Relaxed structures: Sr2ScRuO6

One point defect at a time was put into Sr2ScRuO6: O vacancy (5-fold site); Sr vacancy. The perfect cell has 30 atoms. Its lattice was held, and the atoms relaxed.

Sr2ScRuO6 (C2/m), spin-polarized, not the ground state, relaxed in r2SCAN:
{"group": "C2/m", "cell": {"a": 9.745, "b": 5.626, "c": 5.672, "beta": 125.41}, "sites": [["O", "4i", 0.2417, 0.5, 0.7976], ["O", "8j", 0.0296, 0.2572, 0.2883], ["Ru", "2d", 0, 0.5, 0.5], ["Sc", "2a", 0, 0, 0], ["Sr", "4i", 0.2493, 0, 0.7456]]}

A neutral O vacancy (5-fold site) in Sr2ScRuO6 (C2/m), 30-atom cell, spin-polarized, not the ground state, relaxed in r2SCAN:
29
Lattice="-3.2886 0 4.6208 6.4562 0 4.6251 -4.8724 8.4388 -0.0022" pbc="T T T"
Sr -3.255 5.471 1.159
O -0.695 4.197 1.307
O -0.533 1.435 1.37
Ru 3.162 0 2.28
Ru -1.601 2.793 2.332
O 2.149 1.37 3.19
O -2.724 7.068 3.188
O -2.614 4.153 3.319
O -2.478 1.394 3.416
Sr -0.015 5.604 3.449
Sr -0.052 0 3.455
O 4.625 0 3.744
O -0.233 2.912 3.676
O -5.105 5.527 3.674
Sc 6.35 0 4.612
Sc 1.577 2.808 4.601
Sc -3.295 5.631 4.599
O 3.409 2.682 5.593
O -1.463 5.757 5.591
Sr 3.165 0 5.847
Sr -1.671 2.968 5.782
O -4.077 7.097 5.849
O 0.795 1.342 5.851
O 0.889 4.242 5.93
O 1.051 7.004 5.993
Ru -0.018 5.645 6.955
O -1.03 4.286 7.941
O -0.894 7.045 8.039
Sr 1.569 2.835 8.072

A neutral O vacancy (5-fold site) in Sr2ScRuO6 (C2/m), 30-atom cell, spin-polarized, not the ground state, relaxed in PBEsol:
29
Lattice="-3.2704 0 4.5999 6.4157 0 4.6009 -4.8431 8.3888 -0.0005" pbc="T T T"
Sr -3.238 5.445 1.16
O -0.675 4.176 1.313
O -0.521 1.427 1.369
Ru 3.148 0 2.271
Ru -1.595 2.777 2.318
O 2.125 1.366 3.168
O -2.718 7.023 3.167
O -2.616 4.129 3.292
Sr -0.048 0 3.434
O -2.487 1.385 3.379
Sr -0.015 5.572 3.426
O 4.576 0 3.743
O -0.247 2.886 3.679
O -5.09 5.503 3.678
Sc 6.314 0 4.59
Sc 1.569 2.791 4.578
Sc -3.274 5.598 4.578
O 3.403 2.673 5.544
O -1.44 5.715 5.543
Sr 3.143 0 5.823
O 0.815 1.336 5.838
Sr -1.665 2.944 5.76
O -4.028 7.053 5.838
O 0.897 4.213 5.913
O 1.051 6.962 5.969
Ru -0.022 5.612 6.919
O -1.043 4.26 7.893
Sr 1.557 2.817 8.026
O -0.914 7.004 7.98

A neutral Sr vacancy in Sr2ScRuO6 (C2/m), 30-atom cell, spin-polarized, not the ground state, relaxed in r2SCAN:
29
Lattice="-3.2886 0 4.6208 6.4562 0 4.6251 -4.8724 8.4388 -0.0022" pbc="T T T"
O -0.748 1.531 1.217
Sr -3.277 5.623 1.164
O -0.739 4.211 1.299
Ru -1.653 2.811 2.305
O 2.43 1.399 3.327
O -2.625 1.49 3.309
O -2.612 4.185 3.308
O -2.443 7.04 3.325
Sr -0.043 5.624 3.467
O 4.683 0 3.643
O -0.263 2.904 3.611
O -5.136 5.534 3.608
Sc 1.543 2.748 4.602
Sc -3.329 5.691 4.6
Sc -3.23 0 4.65
O 3.371 2.852 5.62
O -1.501 5.587 5.618
O -1.444 0 5.711
Sr 3.227 0 5.804
Sr -1.694 2.816 5.787
O 0.835 6.908 5.84
O 0.845 4.228 5.922
O 0.934 1.359 5.987
O -3.939 7.08 5.985
Ru -0.043 0 6.94
Ru -0.069 5.627 6.928
O -1.029 4.254 7.931
O -1.041 6.948 7.932
Sr 1.54 2.815 8.09

A neutral Sr vacancy in Sr2ScRuO6 (C2/m), 30-atom cell, spin-polarized, not the ground state, relaxed in PBEsol (doubtful):
29
Lattice="-3.2704 0 4.5999 6.4157 0 4.6009 -4.8431 8.3888 -0.0005" pbc="T T T"
O -0.736 1.524 1.223
Sr -3.254 5.618 1.161
O -0.73 4.191 1.299
Ru -1.647 2.805 2.292
O 2.401 1.391 3.309
O -2.605 1.484 3.291
O -2.61 4.165 3.284
O -2.442 6.997 3.309
Sr -0.044 5.599 3.451
O 4.657 0 3.641
O -0.268 2.893 3.601
O -5.111 5.496 3.601
Sc -3.209 0 4.635
Sc 1.535 2.733 4.578
Sc -3.309 5.655 4.578
O 3.354 2.836 5.581
O -1.489 5.553 5.58
O -1.446 0 5.669
Sr 3.207 0 5.776
Sr -1.681 2.77 5.762
O 0.837 6.865 5.823
O 0.843 4.198 5.899
O 0.926 1.355 5.954
O -3.917 7.034 5.953
Ru -0.039 0 6.914
Ru -0.074 5.584 6.892
O -1.037 4.224 7.884
O -1.032 6.905 7.891
Sr 1.529 2.789 8.051
